Relaxed structures: Im-3m Li(110) on Cmcm NbB(010)

12 cells of Li(110) on 10 of NbB(010), with [1-11] along [10-1]; the film is strained by +1.8% and −0.1% in the plane and −0.2% along its normal. The learned potential PET-MAD placed the film on the substrate, for up to three pairs of terminations. DFT then relaxed up to 6 Å on each side of the interface, with the rest of the substrate held and the rest of the film rigid, and the same atoms of each slab alone.

The interface (B60Li60Nb60), relaxed in r2SCAN+rVV10:
180
Lattice="-6.3284 6.5845 0 -9.4926 -6.5845 0 0 0 35.84" pbc="T T F"
Nb -11.869 -3.293 6.759
Nb -8.705 -3.293 6.759
Nb -5.54 -3.293 6.759
Nb -15.033 -0.001 6.759
Nb -11.869 -0.001 6.759
Nb -8.705 -0.001 6.759
Nb -5.54 -0.001 6.759
Nb -2.376 -0.001 6.759
Nb -8.705 3.291 6.759
Nb -5.54 3.291 6.759
B -10.286 -4.943 7.496
B -13.45 -1.651 7.496
B -10.286 -1.651 7.496
B -7.122 -1.651 7.496
B -3.958 -1.651 7.496
B -13.45 1.641 7.496
B -10.286 1.641 7.496
B -7.122 1.641 7.496
B -3.958 1.641 7.496
B -7.122 4.934 7.496
B -8.703 -4.94 8.481
B -11.867 -1.648 8.481
B -8.703 -1.648 8.481
B -5.539 -1.647 8.481
B -2.375 -1.648 8.481
B -11.867 1.645 8.481
B -8.703 1.645 8.481
B -5.539 1.645 8.481
B -2.375 1.645 8.481
B -5.539 4.937 8.481
Nb -10.283 -3.295 9.24
Nb -7.119 -3.295 9.24
Nb -13.447 -0.002 9.24
Nb -10.283 -0.002 9.24
Nb -7.119 -0.002 9.24
Nb -3.954 -0.002 9.24
Nb -0.79 -0.002 9.24
Nb -10.283 3.29 9.24
Nb -7.119 3.29 9.24
Nb -3.954 3.29 9.24
Nb -8.702 -4.938 11.057
Nb -11.866 -1.645 11.057
Nb -8.702 -1.645 11.057
Nb -5.537 -1.645 11.057
Nb -2.373 -1.645 11.057
Nb -11.866 1.647 11.057
Nb -8.702 1.647 11.057
Nb -5.537 1.647 11.057
Nb -2.373 1.647 11.057
Nb -5.537 4.939 11.057
B -10.284 -3.292 11.812
B -7.119 -3.292 11.812
B -13.448 0 11.812
B -10.284 0 11.812
B -7.119 0 11.812
B -3.955 0 11.812
B -0.791 0 11.812
B -10.284 3.292 11.812
B -7.12 3.292 11.812
B -3.955 3.292 11.812
B -11.866 -3.292 12.837
B -8.702 -3.292 12.837
B -5.537 -3.292 12.837
B -15.03 0 12.837
B -11.866 0 12.837
B -8.702 0 12.837
B -5.537 0 12.837
B -2.373 0 12.837
B -8.702 3.292 12.837
B -5.537 3.292 12.837
Nb -10.284 -4.938 13.582
Nb -7.119 -4.938 13.579
Nb -13.449 -1.647 13.58
Nb -10.283 -1.646 13.581
Nb -7.118 -1.645 13.585
Nb -3.954 -1.644 13.588
Nb -10.283 1.647 13.584
Nb -7.12 1.644 13.588
Nb -3.956 1.645 13.586
Nb -7.121 4.937 13.584
Nb -11.868 -3.295 15.431
Nb -8.7 -3.289 15.429
Nb -5.532 -3.288 15.44
Nb -15.033 -0.001 15.424
Nb -11.865 0.001 15.422
Nb -8.701 -0.002 15.442
Nb -2.374 0.001 15.445
Nb -8.701 3.292 15.445
Nb -5.543 3.287 15.442
Nb -5.536 0 15.454
B -10.284 -4.94 16.211
B -7.118 -4.935 16.193
B -13.451 -1.648 16.193
B -10.283 -1.643 16.205
B -7.118 -1.649 16.234
B -3.952 -1.64 16.24
B -10.284 1.638 16.224
B -7.122 1.637 16.236
B -3.956 1.65 16.242
B -7.12 4.944 16.229
B -8.701 -4.936 17.173
B -8.701 -1.654 17.195
B -11.867 -1.645 17.17
B -5.536 -1.649 17.216
B -2.363 -1.636 17.209
B -11.864 1.643 17.182
B -8.713 1.63 17.206
B -5.536 1.647 17.219
B -2.372 1.656 17.2
B -5.542 4.94 17.184
Nb -10.282 -3.289 17.926
Nb -13.451 0 17.907
Nb -7.137 3.281 17.95
Nb -7.122 -3.32 17.951
Nb -10.312 -0.023 17.963
Nb -7.128 -0.009 17.985
Nb -3.941 0.005 17.991
Nb -0.763 0.023 17.974
Nb -10.27 3.293 17.952
Nb -3.95 3.329 17.955
Li -8.75 -4.854 19.64
Li -8.69 -1.722 19.598
Li -5.502 -1.698 19.599
Li -11.837 1.693 19.615
Li -5.57 1.691 19.606
Li -2.389 1.745 19.589
Li -5.591 4.856 19.614
Li -11.805 -1.693 19.655
Li -8.782 1.632 19.654
Li -8.625 4.919 19.658
Li -13.534 -0.031 20.704
Li -6.843 -0.079 21.335
Li -4.068 0.043 21.319
Li -1.288 0.287 21.361
Li -10.298 -3.293 21.534
Li -7.012 -2.969 21.473
Li -9.636 -0.294 21.52
Li -4.095 2.945 21.481
Li -10.031 3.839 21.61
Li -7.454 2.643 21.652
Li -11.388 1.546 22.096
Li -6.11 4.922 22.13
Li -12.314 -1.344 22.342
Li -8.287 -5.241 22.373
Li -9.93 -5.734 24.299
Li -12.039 -3.539 24.299
Li -8.611 -2.99 24.299
Li -5.183 -2.442 24.299
Li -14.149 -1.344 24.299
Li -10.721 -0.795 24.299
Li -7.293 -0.247 24.299
Li -3.865 0.302 24.299
Li -12.83 1.399 24.299
Li -9.402 1.948 24.299
Li -5.974 2.497 24.299
Li -8.084 4.692 24.299
Li -8.213 -5.474 26.714
Li -10.322 -3.279 26.714
Li -6.894 -2.731 26.714
Li -3.466 -2.182 26.714
Li -12.432 -1.085 26.714
Li -9.004 -0.536 26.714
Li -5.576 0.013 26.714
Li -2.148 0.562 26.714
Li -11.113 1.659 26.714
Li -7.685 2.208 26.714
Li -4.258 2.756 26.714
Li -6.367 4.951 26.714
Li -9.93 -5.733 29.073
Li -12.039 -3.539 29.073
Li -8.611 -2.99 29.073
Li -5.183 -2.441 29.073
Li -14.149 -1.344 29.073
Li -10.721 -0.795 29.073
Li -7.293 -0.246 29.073
Li -3.865 0.302 29.073
Li -12.83 1.4 29.073
Li -9.402 1.949 29.073
Li -5.975 2.497 29.073
Li -8.084 4.692 29.073

The strained slab of Im-3m Li(110) alone (Li60), relaxed in r2SCAN+rVV10:
60
Lattice="-6.3284 6.5845 0 -9.4926 -6.5845 0 0 0 23.04" pbc="T T F"
Li -9.943 -5.742 6.749
Li -12.052 -3.547 6.749
Li -8.624 -2.998 6.749
Li -5.196 -2.449 6.749
Li -14.162 -1.352 6.749
Li -10.734 -0.803 6.749
Li -7.306 -0.255 6.749
Li -3.878 0.294 6.749
Li -12.843 1.391 6.749
Li -9.415 1.94 6.749
Li -5.987 2.489 6.749
Li -8.097 4.684 6.749
Li -8.226 -5.479 9.107
Li -10.335 -3.285 9.107
Li -6.907 -2.736 9.107
Li -3.48 -2.187 9.107
Li -12.445 -1.09 9.107
Li -9.017 -0.541 9.107
Li -5.589 0.008 9.107
Li -2.161 0.556 9.107
Li -11.127 1.654 9.107
Li -7.699 2.203 9.107
Li -4.271 2.751 9.107
Li -6.38 4.946 9.107
Li -9.942 -5.744 11.517
Li -12.051 -3.549 11.517
Li -8.624 -3 11.517
Li -5.196 -2.452 11.517
Li -14.161 -1.354 11.517
Li -10.733 -0.805 11.517
Li -7.305 -0.257 11.517
Li -3.877 0.292 11.517
Li -12.842 1.389 11.517
Li -9.415 1.938 11.517
Li -5.987 2.487 11.517
Li -8.096 4.682 11.517
Li -8.225 -5.484 13.931
Li -10.334 -3.289 13.931
Li -6.907 -2.741 13.931
Li -3.479 -2.192 13.931
Li -12.444 -1.094 13.931
Li -9.016 -0.546 13.931
Li -5.588 0.003 13.931
Li -2.16 0.552 13.931
Li -11.126 1.649 13.931
Li -7.698 2.198 13.931
Li -4.27 2.746 13.931
Li -6.379 4.941 13.931
Li -9.942 -5.743 16.291
Li -12.052 -3.548 16.291
Li -8.624 -3 16.291
Li -5.196 -2.451 16.291
Li -14.161 -1.354 16.291
Li -10.733 -0.805 16.291
Li -7.305 -0.256 16.291
Li -3.877 0.293 16.291
Li -12.843 1.39 16.291
Li -9.415 1.939 16.291
Li -5.987 2.487 16.291
Li -8.096 4.682 16.291
